Relaxed structures: Sc3CoIn2

One point defect at a time was put into Sc3CoIn2: Co vacancy; In-on-Co antisite; Co interstitial. The perfect cell has 24 atoms. Its lattice was held, and the atoms relaxed.

A neutral Co vacancy in Sc3CoIn2 (P4/mmm), 24-atom cell, spin-polarized, relaxed in r2SCAN:
{"group": "I4/mmm", "cell": {"a": 6.563, "c": 22.497}, "sites": [["Co", "2a", 0, 0, 0], ["Co", "4c", 0, 0.5, 0], ["In", "4e", 0, 0, 0.1574], ["In", "4e", 0, 0, 0.3426], ["In", "8g", 0, 0.5, 0.1579], ["Sc", "8f", 0.25, 0.25, 0.25], ["Sc", "16m", 0.248, 0.248, 0.4347]]}

A neutral Co vacancy in Sc3CoIn2 (P4/mmm), 24-atom cell, spin-polarized, relaxed in PBEsol:
{"group": "I4/mmm", "cell": {"a": 6.346, "c": 22.97}, "sites": [["Co", "2a", 0, 0, 0], ["Co", "4c", 0, 0.5, 0], ["In", "4e", 0, 0, 0.1582], ["In", "4e", 0, 0, 0.3431], ["In", "8g", 0, 0.5, 0.1582], ["Sc", "8f", 0.25, 0.25, 0.25], ["Sc", "16m", 0.2499, 0.2499, 0.4363]]}

A neutral In-on-Co antisite in Sc3CoIn2 (P4/mmm), 24-atom cell, spin-polarized, relaxed in r2SCAN:
{"group": "I4/mmm", "cell": {"a": 6.563, "c": 22.497}, "sites": [["Co", "2a", 0, 0, 0], ["Co", "4c", 0, 0.5, 0], ["In", "2b", 0, 0, 0.5], ["In", "4e", 0, 0, 0.1632], ["In", "4e", 0, 0, 0.3421], ["In", "8g", 0, 0.5, 0.1591], ["Sc", "8f", 0.25, 0.25, 0.25], ["Sc", "16m", 0.2381, 0.2381, 0.0698]]}

A neutral In-on-Co antisite in Sc3CoIn2 (P4/mmm), 24-atom cell, spin-polarized, relaxed in PBEsol:
{"group": "I4/mmm", "cell": {"a": 6.346, "c": 22.97}, "sites": [["Co", "2a", 0, 0, 0], ["Co", "4c", 0, 0.5, 0], ["In", "2b", 0, 0, 0.5], ["In", "4e", 0, 0, 0.1628], ["In", "4e", 0, 0, 0.3423], ["In", "8g", 0, 0.5, 0.1597], ["Sc", "8f", 0.25, 0.25, 0.25], ["Sc", "16m", 0.2366, 0.2366, 0.068]]}

A neutral Co interstitial in Sc3CoIn2 (P4/mmm), 24-atom cell, spin-polarized, relaxed in r2SCAN:
{"group": "I4mm", "cell": {"a": 6.563, "c": 22.497}, "sites": [["Co", "2a", 0, 0, 0.4212], ["Co", "8c", 0.2491, 0.2491, 0.7474], ["In", "8c", 0.2308, 0.2308, 0.9063], ["In", "8c", 0.2426, 0.2426, 0.0929], ["Sc", "2a", 0, 0, 0.004], ["Sc", "2a", 0, 0, 0.1846], ["Sc", "2a", 0, 0, 0.3157], ["Sc", "2a", 0, 0, 0.515], ["Sc", "2a", 0, 0, 0.68], ["Sc", "2a", 0, 0, 0.81], ["Sc", "4b", 0, 0.5, 0.1818], ["Sc", "4b", 0, 0.5, 0.3139], ["Sc", "4b", 0, 0.5, 0.4996]]}

A neutral Co interstitial in Sc3CoIn2 (P4/mmm), 24-atom cell, spin-polarized, relaxed in PBEsol:
{"group": "I4mm", "cell": {"a": 6.346, "c": 22.97}, "sites": [["Co", "2a", 0, 0, 0.4216], ["Co", "8c", 0.2497, 0.2497, 0.248], ["In", "8c", 0.2278, 0.2278, 0.9062], ["In", "8c", 0.244, 0.244, 0.0926], ["Sc", "2a", 0, 0, 0.0044], ["Sc", "2a", 0, 0, 0.1867], ["Sc", "2a", 0, 0, 0.3148], ["Sc", "2a", 0, 0, 0.5143], ["Sc", "2a", 0, 0, 0.6823], ["Sc", "2a", 0, 0, 0.8081], ["Sc", "4b", 0, 0.5, 0.1842], ["Sc", "4b", 0, 0.5, 0.3125], ["Sc", "4b", 0, 0.5, 0.4973]]}
